Relaxed structures from a DFT study of one NO molecule in amorphous Si4O5N2

They can include metastable forms, forms that only their symmetry keeps from distorting, and reference structures, such as a clean host or a free molecule. Many lattices were held, and may come from another functional. Learned potentials proposed many of the starting structures, and made any amorphous part.

A cell of the film with one added NO (21 N, 51 O and 40 Si atoms, net moment 1 μB), relaxed in r2SCAN+rVV10:
112
Lattice="11.6342 0.0814 0.1284 0.0726 10.8882 0.2181 0.1301 0.2292 11.4062" pbc="T T T"
O 5.05 1.836 0.273
N 9.29 4.686 0.331
Si 1.47 6.449 0.339
N 11.469 3.122 0.443
O 6.732 4.919 0.534
O 7.669 2.462 0.601
N 0.695 7.984 0.634
Si 6.572 1.272 0.691
N 9.661 7.399 0.671
O 4.345 5.188 1.321
Si 9.142 8.895 1.365
Si 9.532 5.86 1.532
N 1.887 5.86 1.921
O 6.879 0.55 2.112
Si 10.953 3.364 2.106
Si 0.236 8.675 2.141
O 10.421 9.512 2.157
N 10.916 5.104 2.33
Si 3.514 6.102 2.347
O 4.096 7.675 2.321
O 7.837 8.624 2.267
O 1.292 9.877 2.473
O 8.303 6.03 2.568
O 9.468 2.989 2.739
O 0.359 2.37 2.86
Si 0.552 5.82 3.022
Si 7.805 7.384 3.309
O 5.374 2.145 3.43
O 3.108 0.465 3.454
N 11.599 7.488 3.461
Si 6.673 1.094 3.639
O 6.316 7.242 3.842
O 3.906 6.01 3.936
Si 4.712 7.469 3.866
Si 1.829 10.477 3.869
Si 4.373 1.13 4.238
O 8.018 1.684 4.313
Si 9.023 3.005 4.322
O 0.884 5.037 4.415
O 8.933 7.74 4.396
Si 0.284 2.042 4.479
N 0.511 0.338 4.685
Si 10.477 7.52 4.798
O 4.396 8.719 4.821
O 7.988 4.125 4.945
O 1.854 9.172 4.859
N 5.761 10.955 4.851
O 1.597 2.742 5.129
N 10.591 3.164 5.174
O 3.888 1.73 5.634
O 10.805 8.908 5.556
Si 11.419 4.691 5.721
O 10.566 6.114 5.673
Si 0.536 9.641 5.719
O 3.723 4.307 5.829
Si 5.232 9.684 5.833
Si 2.917 2.926 6.018
N 9.425 0.196 6.092
O 5.147 6.627 6.134
O 7.684 6.413 6.2
Si 7.635 4.802 6.389
O 6.452 8.843 6.503
O 8.443 10.623 6.465
Si 4.627 5.234 6.778
Si 6.488 7.272 6.833
O 4.221 10.197 7.047
O 0.477 4.339 7.084
O 0.878 9.111 7.196
N 6.131 4.461 7.289
O 8.922 4.454 7.285
O 2.542 2.8 7.572
O 3.674 5.805 7.961
Si 1.353 3.616 8.301
O 9.644 2.285 8.358
O 6.534 7.025 8.435
O 11.37 11.049 8.549
Si 3.783 10.095 8.615
Si 9.178 3.786 8.709
Si 0.584 9.608 8.69
O 5.601 2.445 8.992
Si 6.117 3.987 8.986
Si 10.099 0.923 9.079
O 0.676 2.495 9.243
O 8.851 10.916 9.206
N 4.599 8.759 9.283
N 2.136 9.936 9.257
O 10.467 4.463 9.425
O 2.054 4.576 9.423
Si 3.399 5.493 9.526
N 3.923 0.507 9.588
N 7.744 4.023 9.634
Si 6.107 8.038 9.626
O 11.281 8.676 9.734
O 7.397 8.955 9.809
N 4.958 4.87 10.02
Si 5.252 1.367 10.153
Si 7.925 10.351 10.382
O 10.618 1.166 10.61
N 2.929 6.791 10.642
N 6.656 0.503 10.686
Si 0.366 1.917 10.736
Si 2.677 10.712 10.707
Si 3.989 8.179 10.807
N 0.213 6.073 10.881
Si 10.935 4.718 10.956
N 5.526 7.391 11.117
Si 11.201 7.773 11.097
O 1.565 0.874 11.181
Si 7.966 4.159 11.347
Si 5.449 5.711 11.47
O 3.327 9.467 11.603
O 8.908 10.163 11.634

A cell of the film with one added NO (21 N, 51 O and 40 Si atoms, net moment 1 μB), relaxed in r2SCAN+rVV10:
112
Lattice="11.6342 0.0814 0.1284 0.0726 10.8882 0.2181 0.1301 0.2292 11.4062" pbc="T T T"
O 5.045 1.838 0.274
N 9.287 4.687 0.33
Si 1.468 6.451 0.338
N 11.463 3.125 0.438
O 6.728 4.926 0.535
O 7.663 2.468 0.597
N 0.694 7.986 0.631
Si 6.568 1.276 0.693
N 9.66 7.399 0.669
O 4.341 5.191 1.317
Si 9.14 8.895 1.365
Si 9.53 5.861 1.53
N 1.884 5.859 1.918
O 6.882 0.552 2.11
Si 10.947 3.363 2.103
Si 0.235 8.673 2.139
O 10.42 9.513 2.155
N 10.911 5.101 2.329
Si 3.51 6.103 2.345
O 4.091 7.676 2.321
O 7.835 8.624 2.267
O 1.294 9.874 2.47
O 8.3 6.029 2.565
O 9.463 2.982 2.739
O 0.36 2.372 2.851
Si 0.549 5.816 3.018
Si 7.802 7.382 3.307
O 5.383 2.145 3.434
O 3.109 0.465 3.457
N 11.595 7.483 3.455
Si 6.679 1.089 3.64
O 6.312 7.24 3.838
O 3.903 6.009 3.933
Si 4.709 7.468 3.865
Si 1.828 10.476 3.866
Si 4.378 1.129 4.238
O 8.033 1.655 4.319
Si 9.023 2.992 4.324
O 0.883 5.032 4.411
O 8.93 7.736 4.393
Si 0.287 2.041 4.469
N 0.501 0.336 4.673
Si 10.474 7.511 4.794
O 4.393 8.718 4.82
N 5.764 10.95 4.847
O 7.979 4.104 4.944
O 1.851 9.174 4.858
O 1.602 2.736 5.12
N 10.594 3.158 5.168
O 3.897 1.732 5.634
O 10.81 8.887 5.559
Si 11.417 4.684 5.715
O 10.559 6.101 5.665
Si 0.526 9.64 5.713
O 3.716 4.308 5.83
Si 5.232 9.682 5.831
Si 2.917 2.923 6.016
O 9.504 0.305 6.134
O 5.145 6.626 6.13
O 7.681 6.401 6.193
Si 7.628 4.79 6.384
O 6.455 8.839 6.494
N 8.632 10.577 6.645
Si 4.622 5.235 6.776
Si 6.49 7.268 6.825
O 4.222 10.199 7.043
O 0.475 4.332 7.079
O 0.879 9.124 7.193
O 8.915 4.439 7.279
N 6.124 4.459 7.287
O 2.535 2.791 7.569
O 3.67 5.807 7.959
Si 1.348 3.611 8.297
O 9.643 2.293 8.395
O 6.532 7.026 8.428
O 11.345 11.047 8.534
Si 3.778 10.1 8.61
Si 9.173 3.797 8.713
Si 0.576 9.617 8.685
O 5.602 2.448 8.995
Si 6.112 3.991 8.986
Si 10.1 0.927 9.1
O 0.668 2.494 9.243
O 8.845 10.925 9.214
N 4.587 8.757 9.274
N 2.127 9.952 9.254
O 10.463 4.484 9.418
O 2.051 4.572 9.418
Si 3.394 5.493 9.523
N 3.925 0.508 9.585
N 7.738 4.037 9.634
Si 6.099 8.04 9.616
O 11.279 8.682 9.732
O 7.385 8.963 9.796
N 4.953 4.872 10.018
Si 5.249 1.37 10.154
Si 7.915 10.351 10.384
O 10.638 1.142 10.625
N 2.924 6.791 10.638
N 6.651 0.505 10.69
Si 0.374 1.919 10.74
Si 2.679 10.718 10.706
Si 3.983 8.179 10.8
N 0.211 6.075 10.88
Si 10.932 4.722 10.952
N 5.522 7.395 11.109
Si 11.2 7.776 11.095
O 1.581 0.888 11.188
Si 7.96 4.166 11.346
Si 5.445 5.716 11.466
O 3.323 9.467 11.597
O 8.902 10.159 11.632

A cell of the film with one added NO (21 N, 51 O and 40 Si atoms, net moment 1 μB), relaxed in r2SCAN+rVV10:
112
Lattice="11.6342 0.0814 0.1284 0.0726 10.8882 0.2181 0.1301 0.2292 11.4062" pbc="T T T"
O 5.174 1.881 0.325
N 9.31 4.746 0.323
Si 1.481 6.401 0.385
N 11.432 3.093 0.452
O 6.742 4.946 0.549
O 7.795 2.538 0.626
Si 6.716 1.349 0.725
N 9.702 7.42 0.696
N 0.728 7.938 0.697
N 5.169 9.837 1.143
O 4.353 5.145 1.358
Si 9.195 8.913 1.397
Si 9.558 5.882 1.548
N 1.894 5.791 1.962
Si 10.947 3.348 2.131
O 7.087 0.657 2.154
Si 0.283 8.662 2.189
O 10.477 9.518 2.193
O 7.888 8.65 2.301
O 5.127 9.895 2.306
N 10.918 5.092 2.355
Si 3.517 6.036 2.402
O 4.034 7.621 2.366
O 1.346 9.867 2.512
O 8.317 6.046 2.569
O 9.473 2.973 2.795
O 0.368 2.366 2.881
Si 0.555 5.797 3.057
Si 7.827 7.393 3.325
O 3.138 0.484 3.527
O 5.468 2.134 3.462
N 11.627 7.475 3.508
Si 6.775 1.093 3.699
O 6.327 7.249 3.832
Si 4.721 7.456 3.891
Si 1.864 10.481 3.914
O 3.958 5.968 3.982
Si 4.448 1.13 4.265
Si 9.062 2.983 4.387
O 0.895 5.017 4.448
O 8.952 7.716 4.423
O 8.114 1.62 4.459
Si 0.321 2.038 4.503
N 0.525 0.33 4.721
Si 10.494 7.519 4.841
O 4.436 8.711 4.861
O 1.882 9.169 4.893
N 5.833 10.947 4.875
O 8.004 4.105 4.969
O 1.657 2.718 5.127
N 10.63 3.152 5.22
O 10.808 8.917 5.592
O 3.982 1.759 5.657
O 10.591 6.112 5.721
Si 0.555 9.624 5.749
Si 11.437 4.686 5.76
O 3.723 4.322 5.882
Si 5.297 9.68 5.856
Si 2.96 2.914 6.039
O 7.71 6.397 6.232
O 5.179 6.646 6.182
Si 7.648 4.787 6.412
O 6.532 8.849 6.52
Si 4.643 5.25 6.811
Si 6.532 7.278 6.871
O 0.51 4.321 7.109
O 4.306 10.217 7.08
O 0.924 9.053 7.212
O 8.938 4.422 7.298
N 6.141 4.465 7.313
O 2.557 2.749 7.584
O 3.688 5.815 7.997
Si 1.377 3.578 8.313
O 9.607 2.249 8.402
O 11.368 11.029 8.435
O 6.577 7.048 8.476
Si 3.836 10.117 8.639
Si 9.181 3.765 8.729
Si 0.624 9.626 8.677
Si 10.12 0.871 9.041
O 5.615 2.445 9.015
Si 6.126 3.986 9.007
O 0.678 2.47 9.249
N 2.165 10.043 9.224
O 8.914 10.799 9.17
N 4.576 8.728 9.292
O 10.478 4.436 9.435
O 2.076 4.528 9.44
Si 3.405 5.462 9.55
N 7.751 4.047 9.647
N 4.021 0.478 9.676
Si 6.093 8.035 9.67
O 11.36 8.713 9.782
O 7.342 8.986 9.913
N 4.962 4.847 10.046
Si 5.338 1.385 10.214
Si 7.986 10.358 10.402
O 10.677 1.073 10.569
N 6.818 0.62 10.691
Si 0.37 1.894 10.742
N 2.919 6.742 10.666
Si 2.702 10.734 10.714
Si 3.951 8.137 10.801
N 0.23 6.062 10.896
Si 10.943 4.714 10.963
N 5.489 7.366 11.138
Si 11.247 7.779 11.127
O 1.604 0.897 11.206
Si 7.994 4.222 11.347
Si 5.438 5.692 11.497
O 3.218 9.402 11.576
O 8.968 10.168 11.655

A cell of the film with one added NO (21 N, 51 O and 40 Si atoms, net moment 1 μB), relaxed in r2SCAN+rVV10:
112
Lattice="11.6342 0.0814 0.1284 0.0726 10.8882 0.2181 0.1301 0.2292 11.4062" pbc="T T T"
O 5.006 1.811 0.219
N 9.248 4.665 0.277
Si 1.429 6.427 0.285
N 11.414 3.089 0.38
O 6.689 4.906 0.482
Si 6.531 1.251 0.636
O 7.622 2.447 0.55
N 9.622 7.377 0.614
N 0.655 7.963 0.578
O 4.302 5.167 1.266
Si 9.101 8.874 1.307
Si 9.493 5.838 1.476
N 1.848 5.839 1.866
Si 10.91 3.335 2.048
O 6.842 0.522 2.053
Si 0.195 8.652 2.084
O 10.38 9.49 2.1
O 7.798 8.601 2.211
N 10.878 5.076 2.272
Si 3.474 6.083 2.293
O 4.056 7.656 2.268
O 1.248 9.859 2.417
O 8.266 6.008 2.514
O 9.426 2.965 2.685
O 0.317 2.339 2.801
Si 0.512 5.794 2.965
Si 7.768 7.362 3.255
O 3.067 0.447 3.405
O 5.341 2.118 3.369
N 11.56 7.463 3.403
Si 6.64 1.065 3.581
O 6.279 7.219 3.788
Si 4.676 7.448 3.811
Si 1.788 10.458 3.812
O 3.869 5.989 3.882
Si 4.339 1.111 4.183
O 7.983 1.655 4.256
Si 8.983 2.981 4.268
O 8.898 7.714 4.34
Si 0.246 2.018 4.423
O 0.845 5.013 4.358
N 0.465 0.309 4.637
Si 10.44 7.492 4.742
O 4.362 8.698 4.766
O 1.825 9.149 4.795
N 5.726 10.935 4.801
O 7.947 4.099 4.892
O 1.563 2.715 5.066
N 10.554 3.139 5.116
O 10.78 8.875 5.504
O 3.859 1.718 5.577
O 10.527 6.087 5.617
Si 11.38 4.665 5.663
Si 0.513 9.605 5.665
O 3.68 4.293 5.775
Si 5.191 9.665 5.781
Si 2.879 2.908 5.961
O 7.644 6.392 6.147
O 5.109 6.613 6.082
O 9.299 0.38 6.195
N 8.743 10.322 6.151
Si 7.593 4.781 6.334
O 6.409 8.832 6.466
Si 4.586 5.218 6.723
Si 6.451 7.255 6.782
O 0.438 4.314 7.025
O 4.174 10.181 6.988
O 0.861 9.071 7.14
N 6.088 4.443 7.233
O 8.877 4.428 7.231
O 2.501 2.775 7.513
O 3.632 5.787 7.907
Si 1.312 3.592 8.243
O 9.598 2.27 8.331
O 6.494 7.003 8.383
O 11.311 11.008 8.447
Si 0.543 9.584 8.626
Si 3.739 10.077 8.558
Si 9.133 3.772 8.659
O 5.559 2.428 8.938
Si 6.074 3.97 8.932
Si 10.054 0.887 9.003
O 8.803 10.882 9.137
O 0.631 2.471 9.181
N 4.55 8.736 9.223
N 2.089 9.929 9.199
O 10.425 4.457 9.365
O 2.013 4.551 9.365
N 3.886 0.486 9.531
Si 3.356 5.471 9.47
N 7.699 4.011 9.583
Si 6.06 8.017 9.571
O 11.244 8.654 9.676
O 7.348 8.933 9.759
N 4.914 4.85 9.966
Si 5.212 1.348 10.097
Si 7.883 10.329 10.323
O 10.598 1.103 10.533
N 6.62 0.488 10.628
N 2.883 6.769 10.584
Si 0.323 1.886 10.672
Si 3.942 8.158 10.748
Si 2.637 10.696 10.651
N 0.172 6.049 10.829
Si 10.892 4.695 10.899
Si 11.162 7.751 11.04
O 1.534 0.863 11.129
N 5.478 7.372 11.061
Si 7.921 4.143 11.294
Si 5.405 5.693 11.415
O 3.281 9.446 11.544
O 8.867 10.14 11.575

A cell of the film with one added NO (21 N, 51 O and 40 Si atoms, net moment 1 μB), relaxed in r2SCAN+rVV10:
112
Lattice="11.4349 -0.0912 0.0639 -0.0918 11.4043 0.1485 0.0654 0.1486 11.1513" pbc="T T T"
O 7.423 5.522 0.281
Si 4.655 2.617 0.39
Si 1.958 7.76 0.429
Si 1.451 10.502 0.439
O 6.216 3.079 0.587
O 0.427 7.32 0.621
Si 7.66 2.35 0.74
N 3.491 3.81 0.918
O 9.142 7.468 0.871
N 2.951 6.513 1.044
N 7.173 0.729 1.087
O 11.004 2.23 1.125
N 2.425 9.291 1.123
O 7.65 9.539 1.211
N 9.716 11.211 1.165
N 4.294 1.186 1.291
O 10.181 5.154 1.261
N 5.593 7.317 1.328
Si 10.511 6.755 1.377
O 0.832 11.41 1.604
Si 5.673 0.288 1.804
Si 11.01 0.751 1.826
Si 8.176 10.944 1.827
Si 6.448 8.71 1.924
O 8.452 3.07 1.962
N 5.259 9.98 2
Si 4.169 6.835 2.226
Si 9.241 4.409 2.365
Si 3.61 9.629 2.394
Si 3.27 4.062 2.651
Si 3.367 1.221 2.772
O 8.095 5.452 2.871
O 1.809 1.584 3.034
O 1.693 4.38 3.011
O 10.818 7.102 2.956
O 3.726 8.148 3.117
N 4.309 5.379 3.163
O 7.288 8.117 3.221
O 3.198 10.978 3.249
O 5.76 0.781 3.39
O 10.819 0.893 3.431
O 3.853 2.713 3.378
O 10.354 4.041 3.486
O 7.983 11.053 3.503
Si 7.744 6.699 3.84
Si 0.418 4.247 4.027
Si 0.714 1.435 4.2
Si 7.052 0.515 4.355
Si 10.762 6.87 4.537
Si 5.199 5.247 4.636
O 7.753 1.963 4.729
O 6.435 6.301 4.73
O 0.576 2.884 4.905
O 5.892 3.805 4.926
N 9.093 6.687 4.912
N 0.324 5.61 5.053
O 1.172 0.367 5.29
O -0.021 8.176 5.326
Si 7.17 3.155 5.677
O 4.18 5.593 5.847
N 6.278 11.323 6.004
O 8.213 4.338 6.093
Si 8.71 5.855 6.338
Si 0.43 5.582 6.747
Si 0.434 8.376 6.882
O 1.425 9.632 6.9
Si 0.833 11.138 6.882
O 6.709 2.421 7.053
Si 5.867 1.034 7.182
O 10.232 5.771 7.173
O 8.338 10.007 7.217
Si 6.751 10.221 7.28
O 10.681 11.054 7.279
Si 4.444 5.622 7.446
O 4.349 1.537 7.544
N 1.116 6.937 7.517
N 8.22 6.946 7.516
O 0.932 4.313 7.571
O 6.129 8.741 7.56
O 5.946 6.025 7.803
O 1.657 0.51 7.896
N 10.492 8.494 7.928
O 4.069 4.146 7.971
Si 9.709 10 8.033
O 3.627 6.836 8.113
Si 6.763 7.368 8.245
Si 9.721 7.014 8.353
O 6.293 11.331 8.426
Si 3.837 2.681 8.605
Si 2.203 6.845 8.857
N 4.009 9.939 9.089
N 2.199 2.638 9.178
Si 1.265 4.052 9.17
Si 1.438 1.127 9.362
O 9.385 10.396 9.591
N 2.157 5.375 9.814
N 9.808 6.377 9.819
O 4.708 2.501 9.947
N 7.029 7.508 9.938
O 2.16 8.039 9.943
N 11.216 1.056 9.982
O 11.282 3.716 9.979
O 4.583 9.603 10.047
O 2.344 0.211 10.368
O 4.855 5.718 10.52
O 8.897 2.528 10.706
Si 10.542 2.486 10.716
Si 8.522 6.787 10.735
Si 10.393 10.977 10.713
O 0.215 10.028 10.8
Si 3.343 5.371 11.102
Si 6.136 6.554 11.083

A cell of the film with one added NO (21 N, 51 O and 40 Si atoms, net moment 1 μB), relaxed in r2SCAN+rVV10:
112
Lattice="11.4349 -0.0912 0.0639 -0.0918 11.4043 0.1485 0.0654 0.1486 11.1513" pbc="T T T"
O 7.422 5.528 0.277
Si 4.653 2.616 0.387
Si 1.961 7.762 0.423
Si 1.452 10.508 0.447
O 6.215 3.078 0.583
O 0.429 7.326 0.622
Si 7.659 2.351 0.739
N 3.491 3.81 0.915
O 9.144 7.472 0.868
N 2.953 6.514 1.04
N 7.173 0.73 1.085
O 11.007 2.224 1.129
N 2.44 9.294 1.111
O 7.648 9.539 1.208
N 9.715 11.21 1.166
N 4.294 1.186 1.291
O 10.183 5.156 1.259
N 5.595 7.318 1.332
Si 10.512 6.758 1.374
O 0.823 11.391 1.625
Si 5.674 0.29 1.805
Si 11.008 0.746 1.833
Si 8.175 10.944 1.823
Si 6.45 8.71 1.928
O 8.452 3.072 1.961
N 5.265 9.982 2.014
Si 4.169 6.836 2.225
Si 9.242 4.411 2.362
Si 3.615 9.63 2.396
Si 3.269 4.062 2.647
Si 3.366 1.222 2.771
O 8.097 5.454 2.867
O 1.807 1.582 3.035
O 1.692 4.38 3.007
O 10.817 7.104 2.954
O 3.722 8.147 3.116
N 4.308 5.378 3.161
O 7.293 8.119 3.223
O 3.197 10.979 3.248
O 5.762 0.79 3.389
O 10.817 0.893 3.438
O 3.852 2.714 3.377
O 10.354 4.042 3.484
O 7.982 11.053 3.5
Si 7.745 6.698 3.839
Si 0.418 4.248 4.024
Si 0.714 1.437 4.204
Si 7.053 0.516 4.352
Si 10.762 6.871 4.535
Si 5.199 5.245 4.633
O 7.756 1.962 4.73
O 6.435 6.298 4.726
O 0.577 2.888 4.905
O 5.892 3.803 4.926
N 9.094 6.683 4.911
N 0.325 5.611 5.05
O 1.176 0.376 5.3
O -0.022 8.177 5.323
Si 7.169 3.152 5.677
O 4.181 5.593 5.845
N 6.277 11.321 5.998
O 8.212 4.335 6.094
Si 8.711 5.851 6.337
Si 0.431 5.582 6.744
Si 0.433 8.376 6.879
O 1.425 9.632 6.898
Si 0.836 11.139 6.889
O 6.705 2.415 7.052
Si 5.861 1.029 7.176
O 10.233 5.77 7.171
O 8.336 10.014 7.221
Si 6.747 10.215 7.273
O 10.683 11.055 7.283
Si 4.444 5.62 7.443
O 4.342 1.533 7.539
N 1.116 6.938 7.513
N 8.221 6.942 7.515
O 6.133 8.733 7.546
O 0.93 4.314 7.57
O 5.946 6.02 7.803
O 1.662 0.495 7.912
N 10.49 8.495 7.925
O 4.069 4.144 7.966
Si 9.709 10.001 8.034
O 3.627 6.835 8.108
Si 6.763 7.365 8.24
Si 9.721 7.013 8.351
O 6.271 11.317 8.419
Si 3.835 2.679 8.601
Si 2.203 6.845 8.852
O 4.005 9.935 9.125
N 2.196 2.64 9.172
Si 1.264 4.053 9.169
Si 1.438 1.13 9.369
O 9.387 10.393 9.594
N 2.158 5.377 9.811
N 9.81 6.379 9.818
O 4.705 2.499 9.944
N 7.029 7.513 9.934
O 2.157 8.041 9.936
N 11.213 1.058 9.982
O 11.284 3.717 9.985
N 4.583 9.585 10.072
O 2.339 0.237 10.396
O 4.857 5.721 10.518
O 8.898 2.529 10.707
Si 10.543 2.486 10.719
Si 8.523 6.791 10.733
Si 10.395 10.978 10.714
O 0.221 10.034 10.799
Si 3.345 5.372 11.099
Si 6.135 6.561 11.081

A cell of the film with one added NO (21 N, 51 O and 40 Si atoms, net moment 1 μB), relaxed in r2SCAN+rVV10:
112
Lattice="11.4349 -0.0912 0.0639 -0.0918 11.4043 0.1485 0.0654 0.1486 11.1513" pbc="T T T"
O 7.43 5.52 0.286
Si 4.663 2.621 0.38
Si 1.976 7.772 0.414
Si 1.479 10.511 0.414
O 6.225 3.079 0.586
O 0.444 7.325 0.601
Si 7.671 2.357 0.753
N 3.498 3.813 0.909
O 9.161 7.465 0.861
N 2.96 6.522 1.038
N 7.192 0.734 1.098
O 11.014 2.244 1.137
N 2.447 9.3 1.109
O 7.671 9.544 1.216
N 9.735 11.21 1.179
N 4.307 1.188 1.282
O 10.204 5.154 1.267
N 5.602 7.324 1.321
O 0.956 0.031 1.423
Si 10.533 6.757 1.372
Si 5.686 0.291 1.799
Si 11.035 0.757 1.821
Si 8.194 10.947 1.839
Si 6.463 8.714 1.918
O 8.458 3.076 1.979
N 5.273 9.984 1.98
Si 4.177 6.844 2.218
Si 9.259 4.412 2.37
Si 3.624 9.635 2.381
Si 3.277 4.066 2.641
Si 3.383 1.223 2.765
O 8.11 5.459 2.862
O 1.826 1.578 3.038
O 1.701 4.383 3.006
O 10.837 7.107 2.954
N 4.313 5.386 3.149
O 3.738 8.157 3.11
O 7.297 8.119 3.218
O 3.214 10.98 3.241
O 5.759 0.773 3.39
O 10.837 0.892 3.425
O 3.865 2.719 3.365
O 10.365 4.043 3.497
O 7.984 11.046 3.516
Si 7.754 6.699 3.834
Si 0.433 4.247 4.031
Si 0.728 1.433 4.199
Si 7.044 0.5 4.366
Si 10.773 6.87 4.537
Si 5.202 5.253 4.619
O 7.739 1.949 4.746
O 6.444 6.299 4.721
O 0.604 2.883 4.904
O 5.881 3.803 4.886
N 9.101 6.676 4.908
N 0.338 5.613 5.056
O 1.163 0.346 5.28
O -0.022 8.179 5.333
Si 7.131 3.146 5.667
O 4.188 5.593 5.834
N 6.255 11.307 6.01
O 8.17 4.334 6.097
Si 8.701 5.844 6.33
Si 0.431 5.583 6.752
Si 0.418 8.378 6.895
O 1.416 9.632 6.933
Si 0.811 11.132 6.876
O 6.621 2.419 7.032
Si 5.802 1.016 7.171
O 10.224 5.754 7.166
N 9.877 2.493 7.256
O 8.284 10.011 7.28
Si 6.692 10.2 7.304
O 10.656 11.014 7.251
Si 4.441 5.613 7.433
O 4.286 1.526 7.537
N 1.1 6.943 7.531
N 8.209 6.932 7.508
O 0.959 4.325 7.575
O 6.092 8.709 7.563
O 5.941 6 7.814
O 1.601 0.56 7.87
O 9.177 1.79 7.867
N 10.465 8.483 7.928
O 4.051 4.142 7.955
Si 9.683 9.987 8.044
O 3.621 6.831 8.085
Si 6.753 7.351 8.244
Si 9.709 6.995 8.348
O 6.159 11.294 8.431
Si 3.823 2.684 8.604
Si 2.211 6.855 8.851
N 2.197 2.648 9.199
Si 1.268 4.064 9.177
Si 1.437 1.136 9.359
O 9.398 10.402 9.605
N 2.16 5.391 9.817
N 9.805 6.352 9.811
O 4.718 2.514 9.934
N 7.037 7.501 9.935
O 2.217 8.065 9.928
N 11.227 1.062 10.004
O 11.285 3.726 9.985
O 2.364 0.198 10.322
O 4.863 5.721 10.516
O 8.908 2.542 10.725
Si 10.552 2.497 10.728
Si 8.531 6.779 10.734
Si 10.408 10.978 10.725
O 0.231 10.03 10.798
Si 3.35 5.377 11.099
Si 6.146 6.552 11.082

A cell of the film with one added NO (21 N, 51 O and 40 Si atoms, net moment 1 μB), relaxed in r2SCAN+rVV10:
112
Lattice="11.4349 -0.0912 0.0639 -0.0918 11.4043 0.1485 0.0654 0.1486 11.1513" pbc="T T T"
O 7.435 5.523 0.293
Si 4.665 2.62 0.392
Si 1.984 7.779 0.415
Si 1.475 10.522 0.382
O 6.224 3.084 0.593
O 0.45 7.339 0.603
Si 7.673 2.363 0.744
N 3.5 3.815 0.917
O 9.164 7.474 0.866
N 2.964 6.524 1.043
N 7.199 0.741 1.103
O 11.011 2.269 1.095
N 2.446 9.319 1.092
O 7.68 9.547 1.228
N 9.739 11.224 1.171
N 4.31 1.188 1.296
O 10.215 5.171 1.272
N 5.608 7.327 1.324
O 0.975 0.082 1.374
Si 10.539 6.774 1.379
Si 5.695 0.298 1.81
Si 11.042 0.787 1.785
Si 8.203 10.954 1.843
Si 6.468 8.718 1.925
O 8.474 3.087 1.959
N 5.279 9.99 1.979
Si 4.186 6.841 2.22
Si 9.265 4.423 2.367
Si 3.626 9.647 2.361
Si 3.283 4.067 2.651
Si 3.383 1.223 2.776
O 8.114 5.464 2.866
O 1.708 4.381 3.022
O 10.844 7.129 2.96
O 1.829 1.577 3.058
O 3.732 8.166 3.087
N 4.327 5.384 3.159
O 7.288 8.117 3.231
O 3.215 10.978 3.241
O 5.778 0.774 3.401
O 10.825 0.928 3.383
O 3.87 2.719 3.374
O 10.37 4.055 3.495
O 8 11.042 3.518
Si 7.756 6.699 3.845
Si 0.434 4.254 4.04
Si 0.702 1.437 4.19
Si 7.068 0.5 4.373
Si 10.779 6.887 4.543
Si 5.226 5.222 4.626
O 6.451 6.288 4.738
O 7.785 1.937 4.752
O 0.582 2.882 4.911
O 5.936 3.783 4.885
N 9.108 6.681 4.913
N 0.345 5.627 5.058
O 1.075 0.312 5.251
O -0.023 8.194 5.35
Si 7.184 3.131 5.683
N 3.572 8.411 5.731
O 4.202 5.506 5.845
O 3.869 9.529 5.875
N 6.281 11.318 6.018
O 8.225 4.316 6.102
Si 8.716 5.838 6.334
Si 0.442 5.603 6.754
Si 0.397 8.397 6.918
Si 0.74 11.175 6.88
O 1.344 9.682 7.007
O 6.681 2.403 7.053
Si 5.822 1.021 7.178
O 10.236 5.766 7.173
O 8.263 9.991 7.29
Si 6.674 10.191 7.305
O 10.593 11.068 7.295
Si 4.447 5.592 7.441
O 4.308 1.545 7.536
N 8.207 6.919 7.511
N 1.094 6.964 7.546
O 0.97 4.335 7.566
O 6.083 8.697 7.571
O 1.568 0.662 7.804
O 5.941 5.993 7.822
N 10.44 8.495 7.942
O 4.059 4.141 8.007
O 3.616 6.818 8.069
Si 9.652 9.996 8.064
Si 6.754 7.343 8.248
Si 9.702 6.998 8.356
O 6.139 11.28 8.435
Si 3.829 2.674 8.625
Si 2.214 6.858 8.855
N 2.2 2.658 9.222
Si 1.272 4.072 9.171
Si 1.417 1.152 9.326
O 9.361 10.398 9.626
N 2.156 5.398 9.824
N 9.808 6.355 9.818
O 11.268 3.732 9.941
N 7.04 7.5 9.938
O 2.235 8.069 9.93
N 11.206 1.065 9.974
O 4.721 2.485 9.952
O 2.345 0.173 10.248
O 4.864 5.724 10.523
O 8.892 2.542 10.695
Si 10.537 2.506 10.69
Si 8.535 6.783 10.741
Si 10.394 10.984 10.718
O 0.215 10.033 10.796
Si 3.35 5.379 11.104
Si 6.15 6.553 11.086
